Relaxed point defects in LiSbS2 (R-3)

Each is one defect in a periodic cell, named by the atoms that it adds and removes. Nearby atoms may have rearranged, and its site needn't be the most stable one. Unless it was free, the lattice is the bulk crystal's, which may come from another functional.

S in place of one Sb atom (Li12S25Sb11, charge +1), loosely relaxed in r2SCAN:
48
Lattice="7.0143 4.0497 -6.2619 -7.0143 4.0497 -6.2619 0 8.0994 6.2619" pbc="T T T"
S 2 7.379 -9.58
S -0.559 10.266 -9.612
S -1.267 6.55 -9.493
Li 2.809 5.114 -7.664
Li -4.062 7.151 -7.707
Li 1.148 12.058 -7.743
S -1.062 12.049 -6.329
S -2.955 5.155 -6.206
S 0.552 5.94 -6.069
S 3.971 6.982 -6.133
S -2.178 8.633 -6.071
S 1.572 9.594 -6.119
Sb -0.535 10.183 -4.912
Sb -1.61 6.571 -4.786
Sb 1.996 7.473 -4.791
Sb 4.935 4.83 -4.694
Li 3.117 11.228 -4.72
Li 1.197 3.857 -4.609
Sb -5.49 5.51 -4.645
Li -4.266 9.19 -4.59
S 0.515 14.168 -4.102
S 3.099 5.033 -3.159
S -4.127 6.824 -3.17
S 1.06 12.425 -3.175
S -1.193 3.964 -3.081
S 4.103 9.245 -3.122
S -3.033 11.13 -3.106
Sb -0.533 2.068 -1.746
Li 4.266 7.024 -1.675
Sb 5.455 10.666 -1.732
Sb -4.983 11.539 -1.739
Li -2.978 5.056 -1.554
Li -1.256 12.3 -1.615
Sb -2.059 8.74 -1.465
Sb 1.598 9.601 -1.455
Sb 0.493 5.988 -1.435
S -1.541 6.571 -0.153
S 2.15 7.532 -0.23
S -0.561 10.245 -0.19
S -3.989 9.166 -0.086
S 1.086 4.116 -0.018
S 2.956 10.996 -0.037
Li 4.119 8.987 1.4
Li -2.755 10.93 1.419
Li -1.115 4.317 1.505
S 0.574 5.976 3.214
S 1.528 9.674 3.245
S -2.186 8.677 3.283

Li in place of one S atom (Li13S23Sb12, charge +1), loosely relaxed in r2SCAN:
48
Lattice="7.0143 4.0497 -6.2619 -7.0143 4.0497 -6.2619 0 8.0994 6.2619" pbc="T T T"
S -1.475 6.662 -9.516
S 2.042 7.584 -9.548
Li -3.983 7.225 -7.787
Li 2.84 5.094 -7.73
Li 0.081 7.82 -7.691
Li 1.208 12.122 -7.728
S -1.078 12.115 -6.259
S -2.991 5.224 -6.248
S 4.062 7.052 -6.208
S -2.094 8.68 -6.197
S 1.503 9.59 -6.219
S 0.55 5.989 -6.091
Sb -0.461 10.237 -4.864
Sb -1.693 6.642 -4.819
Sb 2.167 7.399 -4.753
Li 1.136 3.818 -4.691
Li -4.327 9.239 -4.667
Li 3.098 11.252 -4.692
Sb 5.193 4.85 -4.626
Sb -5.605 5.549 -4.611
Sb 0.476 14.077 -4.612
S -1.111 4.013 -3.184
S 3.241 5.292 -3.215
S -4.247 7.01 -3.241
S 1.1 12.19 -3.242
S 4.102 9.235 -3.116
S -3.039 11.131 -3.145
Sb -0.492 2.134 -1.808
Sb -4.986 11.583 -1.794
Li -3.072 5.009 -1.745
Sb 5.384 10.717 -1.693
Li -1.201 12.328 -1.684
Li 4.102 7.158 -1.604
Sb 0.488 6.039 -1.484
Sb -2.088 8.823 -1.517
Sb 1.555 9.617 -1.462
S -1.616 6.574 -0.29
S 2.069 7.56 -0.166
S -0.582 10.285 -0.207
S 1.064 4.154 -0.09
S -3.986 9.242 -0.08
S 2.955 11.04 -0.094
Li -1.225 4.695 1.295
Li -2.802 11.11 1.441
Li 3.895 9.134 1.527
S -2.164 8.699 3.248
S 1.578 9.726 3.182
S 0.528 5.99 3.251

Li in place of one S atom (Li13S23Sb12, charge +3), relaxed in r2SCAN:
48
Lattice="7.0143 4.0497 -6.2619 -7.0143 4.0497 -6.2619 0 8.0994 6.2619" pbc="T T T"
S -1.554 6.592 -9.54
S 2.104 7.521 -9.511
Li 2.84 5.224 -7.911
Li 1.232 12.153 -7.699
Li -0.002 7.908 -7.617
S -1.047 12.125 -6.267
S 3.952 6.995 -6.203
S 1.509 9.591 -6.217
S 0.436 6.002 -6.059
S -2.111 8.69 -6.132
S -3.032 5.238 -6.047
Sb 4.633 4.412 -4.834
Sb 2.055 7.463 -4.802
Sb -0.436 10.275 -4.842
Sb -5.143 5.475 -4.693
Sb -1.622 6.754 -4.682
Li -4.283 9.27 -4.672
Li 3.164 11.279 -4.702
Li 0.943 3.79 -4.637
Sb 0.476 14.122 -4.641
S 1.102 12.235 -3.272
S 3.097 5.189 -3.197
S -4.137 7.039 -3.171
S -1.097 4.038 -3.062
S 4.144 9.229 -3.108
S -2.999 11.098 -3.102
Sb 5.525 10.722 -1.825
Li -1.059 12.215 -1.809
Sb -0.465 2.121 -1.724
Sb -4.92 11.605 -1.743
Li -3.093 4.998 -1.634
Li 4.155 7.176 -1.578
Li 2.977 3.252 -1.505
Sb 0.423 5.979 -1.456
Sb -2.075 8.789 -1.474
Sb 1.629 9.611 -1.404
S -1.609 6.586 -0.205
S 2.146 7.587 -0.164
S -0.54 10.288 -0.205
S -3.973 9.231 -0.061
S 1.01 4.149 -0.005
S 2.833 11.291 0.018
Li -1.296 4.569 1.237
Li 3.842 8.926 1.47
Li -2.668 10.839 1.565
S 0.609 6.032 3.237
S -2.096 8.728 3.205
S 1.612 9.747 3.264

Li in place of one S atom (Li13S23Sb12, charge -1), loosely relaxed in r2SCAN:
48
Lattice="7.0143 4.0497 -6.2619 -7.0143 4.0497 -6.2619 0 8.0994 6.2619" pbc="T T T"
S -1.582 6.499 -9.635
S 1.8 7.73 -9.448
Li 2.699 5.028 -7.699
Li 1.234 12.041 -7.706
Li -4.016 7.127 -7.612
Li 0.177 7.911 -7.504
S 1.558 9.701 -6.255
S -1.097 12.097 -6.322
S -2.952 5.207 -6.218
S 0.815 5.899 -6.188
S -2.048 8.649 -6.242
S 4.204 7.138 -6.127
Li 0.888 3.684 -4.88
Sb -0.411 10.248 -4.914
Sb 5.011 4.564 -4.761
Sb -1.751 6.67 -4.76
Sb 2.226 7.258 -4.729
Li 3.086 11.231 -4.684
Li -4.346 9.277 -4.591
Sb 0.539 14.179 -4.592
Sb -6.319 5.559 -4.44
S 1.085 12.173 -3.257
S -1.142 4.04 -3.151
S -3.739 7.228 -3.151
S 3.261 5.35 -3.118
S 4.144 9.254 -3.142
S -2.999 11.095 -3.13
Sb -0.514 2.148 -1.765
Sb -4.946 11.558 -1.751
Li -3.008 5.064 -1.661
Sb 5.373 10.712 -1.676
Li 4.132 7.198 -1.619
Sb -2.119 8.682 -1.633
Li -1.182 12.315 -1.562
Sb 0.564 6.032 -1.461
Sb 1.38 9.607 -1.426
S -1.541 6.588 -0.253
S 2.097 7.557 -0.157
S -3.934 9.197 -0.119
S -0.508 10.392 -0.08
S 2.975 10.949 -0.15
S 1.067 4.137 -0.037
Li -1.174 4.67 1.345
Li -2.73 11.144 1.344
Li 3.942 8.991 1.415
S 0.585 5.97 3.272
S -2.2 8.71 3.295
S 1.592 9.739 3.255

Li in place of one S atom (Li13S23Sb12, charge -3), relaxed in r2SCAN:
48
Lattice="7.0143 4.0497 -6.2619 -7.0143 4.0497 -6.2619 0 8.0994 6.2619" pbc="T T T"
S -1.348 6.704 -9.409
S 2.23 7.248 -9.343
Li 0.311 7.775 -7.765
Li 2.841 5.306 -7.721
Li -4.036 7.115 -7.587
Li 1.125 12.118 -7.592
S 1.333 9.77 -6.6
S -2.78 5.097 -6.387
S -1.217 12.156 -6.253
S -2.427 8.682 -6.233
S 0.704 5.947 -6.145
S 4.231 7.042 -6.116
Sb -0.448 10.233 -5.01
Sb -5.759 5.518 -4.932
Sb -1.931 6.702 -4.825
Sb 2.164 7.324 -4.765
Li 3.306 11.26 -4.657
Li -4.442 9.177 -4.575
Li 1.154 3.925 -4.548
Sb 0.621 14.132 -4.488
Sb 5.483 5.043 -4.398
S -4.119 6.837 -3.382
S 1.039 11.965 -3.367
S -1.121 4.055 -3.182
S -2.967 11.196 -3.196
S 2.583 5.503 -3.056
S 4.157 9.175 -3.046
Sb -0.426 2.191 -1.801
Sb -4.898 11.5 -1.779
Li -3.105 4.975 -1.702
Li -1.113 12.241 -1.728
Sb 0.559 6.239 -1.606
Li 4.1 7.073 -1.57
Sb 5.277 10.782 -1.584
Sb -2.034 8.594 -1.454
Sb 1.586 9.516 -1.469
S -0.528 10.18 -0.215
S -2.011 6.576 -0.104
S 2.12 7.556 -0.094
S -4.018 9.428 -0.141
S 3.048 11.084 -0.086
S 0.904 3.714 0.138
Li -1.169 4.683 1.298
Li -2.871 11.183 1.482
Li 4.004 9.241 1.633
S -2.253 8.64 3.239
S 1.677 9.894 3.173
S 0.639 5.901 3.266

Li in place of one S atom (Li13S23Sb12, charge +2, atomic moments summing to 0.4 μB), loosely relaxed in r2SCAN:
48
Lattice="7.0143 4.0497 -6.2619 -7.0143 4.0497 -6.2619 0 8.0994 6.2619" pbc="T T T"
S 2.098 7.526 -9.559
S -1.526 6.635 -9.53
Li 2.843 5.105 -7.808
Li 0.009 7.87 -7.689
Li 1.209 12.15 -7.725
S -1.068 12.121 -6.296
S 3.961 6.997 -6.207
S 1.502 9.589 -6.219
S -3.05 5.244 -6.093
S 0.44 5.984 -6.077
S -2.117 8.675 -6.141
Sb -0.448 10.271 -4.874
Sb 2.056 7.448 -4.79
Li 1.074 3.766 -4.694
Sb -5.178 5.488 -4.712
Sb -1.627 6.738 -4.703
Li -4.336 9.288 -4.666
Li 3.153 11.276 -4.705
Sb 4.986 4.818 -4.615
Sb 0.451 14.118 -4.641
S 1.096 12.223 -3.286
S 3.102 5.26 -3.201
S -4.153 7.039 -3.196
S -1.117 4.023 -3.136
S 4.132 9.217 -3.135
S -3.018 11.134 -3.14
Sb -0.492 2.139 -1.774
Sb -4.968 11.585 -1.801
Li -1.098 12.284 -1.833
Li -3.06 4.992 -1.687
Sb 5.429 10.72 -1.744
Li 2.981 3.277 -1.566
Li 4.094 7.157 -1.612
Sb -2.103 8.818 -1.498
Sb 1.561 9.629 -1.461
Sb 0.486 6.045 -1.446
S -1.609 6.598 -0.259
S 2.089 7.586 -0.171
S -0.593 10.316 -0.234
S 1.02 4.145 -0.056
S -4.001 9.235 -0.089
S 2.945 11.07 -0.102
Li -1.239 4.646 1.267
Li 3.878 9.084 1.453
Li -2.691 10.865 1.535
S 0.562 6.01 3.233
S -2.14 8.71 3.234
S 1.586 9.75 3.235

Li in place of one S atom (Li13S23Sb12, charge -2, atomic moments summing to 0.5 μB), relaxed in r2SCAN:
48
Lattice="7.0143 4.0497 -6.2619 -7.0143 4.0497 -6.2619 0 8.0994 6.2619" pbc="T T T"
S 1.958 7.65 -9.641
S -1.425 6.481 -9.5
Li 0.146 7.861 -7.717
Li 1.26 12.066 -7.695
Li 2.863 5.102 -7.585
Li -4.086 7.114 -7.567
S 1.461 9.79 -6.547
S 0.797 5.898 -6.331
S -2.127 8.677 -6.316
S -1.178 12.122 -6.261
S -2.926 5.222 -6.244
S 4.2 7.023 -6.079
Sb -0.369 10.211 -5.002
Li -2.833 3.144 -4.834
Sb -1.768 6.733 -4.787
Sb 2.141 7.23 -4.788
Li 3.213 11.142 -4.804
Li 0.984 3.786 -4.745
Sb -6.092 5.448 -4.721
Sb 5.214 4.597 -4.627
Li -4.324 9.322 -4.572
Sb 0.532 14.037 -4.625
S 1.193 12.04 -3.344
S -3.689 7.239 -3.181
S -1.167 4.085 -3.104
S 2.613 5.379 -3.06
S 4.132 9.179 -3.113
S -2.956 11.129 -3.144
Sb -0.468 2.169 -1.767
Sb -4.907 11.51 -1.76
Li -3.054 5.097 -1.585
Li 4.011 7.127 -1.588
Sb 5.347 10.675 -1.626
Sb 0.581 6.08 -1.536
Sb -2.068 8.585 -1.486
Li -1.165 12.319 -1.548
Sb 1.419 9.637 -1.373
S 2.06 7.576 -0.102
S -3.955 9.332 -0.129
S 3.052 10.974 -0.094
S 1.027 4.209 -0.036
S -1.821 6.596 -0.048
S -0.48 10.417 -0.025
Li -1.19 4.656 1.339
Li 3.945 9.027 1.516
S 1.619 9.794 3.232
S 0.62 5.91 3.28
S -2.168 8.697 3.333

Li in place of one Sb atom (Li13S24Sb11, charge -2), relaxed in r2SCAN:
48
Lattice="7.0143 4.0497 -6.2619 -7.0143 4.0497 -6.2619 0 8.0994 6.2619" pbc="T T T"
S 2.138 7.449 -9.718
S -1.757 6.498 -9.459
S -0.559 10.18 -9.515
Li -3.643 7.124 -7.924
Li 2.748 5.15 -7.794
Li 1.195 12.035 -7.718
S 3.983 7.064 -6.314
S -2.898 5.16 -6.222
S 0.555 6.003 -6.167
S -2.198 8.727 -6.164
S 1.625 9.74 -6.123
S -0.932 12.237 -6.122
Sb -1.635 6.733 -4.894
Sb 2.087 7.472 -4.907
Li -4.25 9.292 -4.763
Sb -0.335 10.34 -4.761
Li 1.166 3.959 -4.655
Sb -5.448 5.444 -4.578
Li 3.082 11.291 -4.573
Sb 4.99 4.501 -4.45
Li 0.37 13.93 -4.072
S 2.984 5.191 -3.256
S -4.102 6.996 -3.256
S -1.07 3.965 -3.189
S 4.13 9.183 -3.063
S -3.026 11.09 -3.087
S 1.092 11.894 -3.057
Li -3.155 4.838 -1.836
Sb -0.463 2.149 -1.739
Sb 5.437 10.7 -1.723
Sb -4.959 11.559 -1.734
Li -1.133 12.318 -1.663
Li 4.313 7.014 -1.523
Sb 1.518 9.642 -1.538
Sb 0.564 6.07 -1.371
Sb -2.086 8.666 -1.434
S -1.583 6.519 -0.178
S -0.577 10.191 -0.17
S 0.993 4.072 -0.09
S 2.206 7.43 -0.099
S -3.993 9.179 -0.061
S 2.905 10.988 -0.084
Li -1.219 4.079 1.457
Li 4.008 9.066 1.489
Li -2.825 11.072 1.456
S 1.563 9.672 3.24
S 0.569 5.99 3.257
S -2.193 8.666 3.263

Sb in place of one S atom (Li12S23Sb13, charge -1), relaxed in r2SCAN:
48
Lattice="7.0143 4.0497 -6.2619 -7.0143 4.0497 -6.2619 0 8.0994 6.2619" pbc="T T T"
S 2.108 7.541 -9.587
S -0.574 10.229 -9.557
S -1.629 6.601 -9.54
Li 1.176 12.016 -7.77
Li -3.932 7.245 -7.707
Li 3.023 5.145 -7.499
S -2.404 8.587 -6.331
S 1.689 9.691 -6.271
S -1.064 12.098 -6.259
S -2.926 5.063 -6.153
S 0.569 6.021 -6.208
S 4.01 7.084 -6.227
Sb -1.628 6.766 -4.99
Sb 2.028 7.539 -4.918
Sb -0.218 10.344 -4.801
Li 3.295 11.11 -4.792
Li -4.206 9.175 -4.709
Sb 0.387 14.259 -4.651
Li 1.134 3.974 -4.65
Sb -5.429 5.543 -4.58
Sb 4.915 4.678 -4.533
S 2.949 5.203 -3.236
S -4.115 7.025 -3.208
S -1.071 3.973 -3.096
S 4.092 9.185 -3.055
S -3.029 11.069 -3.109
Sb 1.117 12.113 -3.071
Sb -0.464 2.102 -1.698
Li -3.095 4.982 -1.674
Sb 5.451 10.642 -1.7
Sb -4.934 11.555 -1.721
Li 4.278 6.9 -1.577
Li -1.323 12.144 -1.495
Sb 0.463 5.999 -1.428
Sb -2.066 8.707 -1.436
Sb 1.564 9.532 -1.331
S -1.62 6.512 -0.184
S 2.153 7.438 -0.125
S -3.989 9.15 -0.061
S 0.978 4.112 -0.033
S -0.581 10.106 -0.031
S 2.931 10.946 0.059
Li -1.196 4.178 1.506
Li 4.001 9.005 1.498
Li -2.805 11.013 1.531
S 0.557 6.004 3.269
S -2.15 8.683 3.339
S 1.603 9.698 3.296

Sb in place of one Li atom (Li11S24Sb13, charge +4), loosely relaxed in r2SCAN:
48
Lattice="7.0143 4.0497 -6.2619 -7.0143 4.0497 -6.2619 0 8.0994 6.2619" pbc="T T T"
S -1.68 6.5 -9.514
S -0.497 10.181 -9.456
S 2.295 7.601 -9.447
Li -4.041 7.1 -7.787
Li 1.221 12.068 -7.743
S 4.02 7.008 -6.255
S -2.923 5.255 -6.234
S 0.616 6.01 -6.175
S -2.113 8.825 -6.168
S 1.845 9.71 -6.15
S -0.964 12.188 -6.111
Sb -1.497 6.686 -4.949
Sb -0.379 10.121 -4.937
Li 1.359 3.845 -4.773
Sb 2.087 7.399 -4.758
Li -4.288 9.514 -4.756
Sb -5.443 5.492 -4.564
Li 3.242 11.296 -4.604
Sb 0.287 13.876 -4.566
Sb 5.062 4.621 -4.49
S 3.031 5.207 -3.297
S -4.018 6.9 -3.112
S 0.992 12.114 -3.123
S -1.281 4.017 -2.994
S 4.08 9.149 -3.043
S -3.005 11.081 -3.03
Sb -0.521 2.006 -1.714
Li 4.173 6.952 -1.69
Sb 5.423 10.646 -1.73
Sb -5.023 11.528 -1.724
Sb -3.276 4.91 -1.605
Li 2.754 13.092 -1.554
Sb -2.135 8.992 -1.522
Li -1.145 12.312 -1.511
Sb 0.544 5.938 -1.37
Sb 1.568 9.547 -1.431
S -1.728 6.362 -0.216
S 2.087 7.477 -0.109
S -4.018 9.295 -0.052
S -0.569 10.213 -0.09
S 2.97 10.977 -0.098
S 1.13 4.043 -0.018
Li -2.741 11.032 1.388
Li 3.762 9.103 1.523
Li -1.024 4.254 1.618
S 0.582 5.933 3.234
S 1.474 9.717 3.184
S -2.171 8.646 3.257

Sb in place of one Li atom (Li11S24Sb13, charge +2), loosely relaxed in r2SCAN:
48
Lattice="7.0143 4.0497 -6.2619 -7.0143 4.0497 -6.2619 0 8.0994 6.2619" pbc="T T T"
S 2.179 7.503 -9.576
S -1.582 6.488 -9.508
S -0.518 10.184 -9.486
Li 2.768 5.052 -7.779
Li -3.998 7.145 -7.753
Li 1.156 12.048 -7.81
S -2.927 5.206 -6.225
S 4.006 6.976 -6.159
S -2.098 8.729 -6.166
S -1.023 12.133 -6.176
S 0.596 5.96 -6.111
S 1.643 9.659 -6.079
Sb -1.553 6.66 -4.894
Sb -0.498 10.194 -4.829
Li 1.345 3.857 -4.721
Sb 2.036 7.437 -4.739
Li -4.242 9.32 -4.735
Sb -5.45 5.509 -4.602
Li 3.106 11.26 -4.589
Sb 0.403 13.981 -4.595
Sb 5.015 4.607 -4.475
S -4.14 7.063 -3.267
S 3.034 5.14 -3.202
S 1.071 12.172 -3.164
S 4.089 9.186 -3.072
S -3.012 11.074 -3.08
S -1.216 3.964 -3.005
Sb -0.485 2.022 -1.686
Li 4.25 6.995 -1.659
Sb 5.44 10.652 -1.728
Sb -4.985 11.524 -1.745
Sb -3.237 4.941 -1.589
Li -1.151 12.328 -1.603
Sb -2.078 8.869 -1.501
Sb 0.547 6.001 -1.392
Sb 1.585 9.559 -1.436
S -1.566 6.542 -0.139
S 2.145 7.504 -0.133
S -4.012 9.212 -0.098
S -0.559 10.246 -0.136
S 2.962 10.99 -0.08
S 1.091 4.089 -0.037
Li -2.797 11.023 1.413
Li 3.922 9.058 1.49
Li -1.061 4.212 1.6
S 0.555 5.989 3.214
S 1.521 9.708 3.223
S -2.154 8.67 3.291

Sb in place of one Li atom (Li11S24Sb13, charge +3, atomic moments summing to 0.7 μB), relaxed in r2SCAN:
48
Lattice="7.0143 4.0497 -6.2619 -7.0143 4.0497 -6.2619 0 8.0994 6.2619" pbc="T T T"
S -1.642 6.497 -9.513
S 2.244 7.561 -9.537
S -0.516 10.186 -9.483
Li -4.017 7.119 -7.775
Li 1.193 12.037 -7.757
S -2.928 5.239 -6.236
S 4.015 6.993 -6.22
S -2.103 8.796 -6.165
S 0.596 5.998 -6.141
S 1.719 9.688 -6.105
S -0.984 12.174 -6.111
Sb -1.536 6.688 -4.928
Sb -0.435 10.154 -4.853
Sb 2.063 7.433 -4.772
Li -4.263 9.447 -4.751
Li 1.338 3.858 -4.749
Sb -5.446 5.513 -4.578
Li 3.188 11.266 -4.596
Sb 0.321 13.907 -4.579
Sb 5.026 4.619 -4.487
S 3.02 5.173 -3.252
S -4.086 7.004 -3.198
S 4.092 9.166 -3.054
S 1.035 12.15 -3.125
S -1.236 3.982 -3.013
S -3.004 11.068 -3.045
Sb -0.493 2.006 -1.708
Li 4.209 6.953 -1.688
Sb 5.438 10.645 -1.72
Sb -4.999 11.513 -1.721
Sb -3.271 4.912 -1.632
Sb -2.107 8.915 -1.504
Li -1.14 12.318 -1.549
Li 2.769 13.131 -1.535
Sb 0.55 5.97 -1.378
Sb 1.583 9.551 -1.436
S -1.643 6.453 -0.19
S 2.133 7.484 -0.132
S -4.01 9.244 -0.063
S -0.559 10.217 -0.118
S 2.964 10.985 -0.086
S 1.113 4.062 -0.032
Li -2.765 11.037 1.39
Li 3.803 9.092 1.529
Li -1.038 4.246 1.601
S 0.573 5.948 3.239
S 1.513 9.694 3.21
S -2.156 8.65 3.276
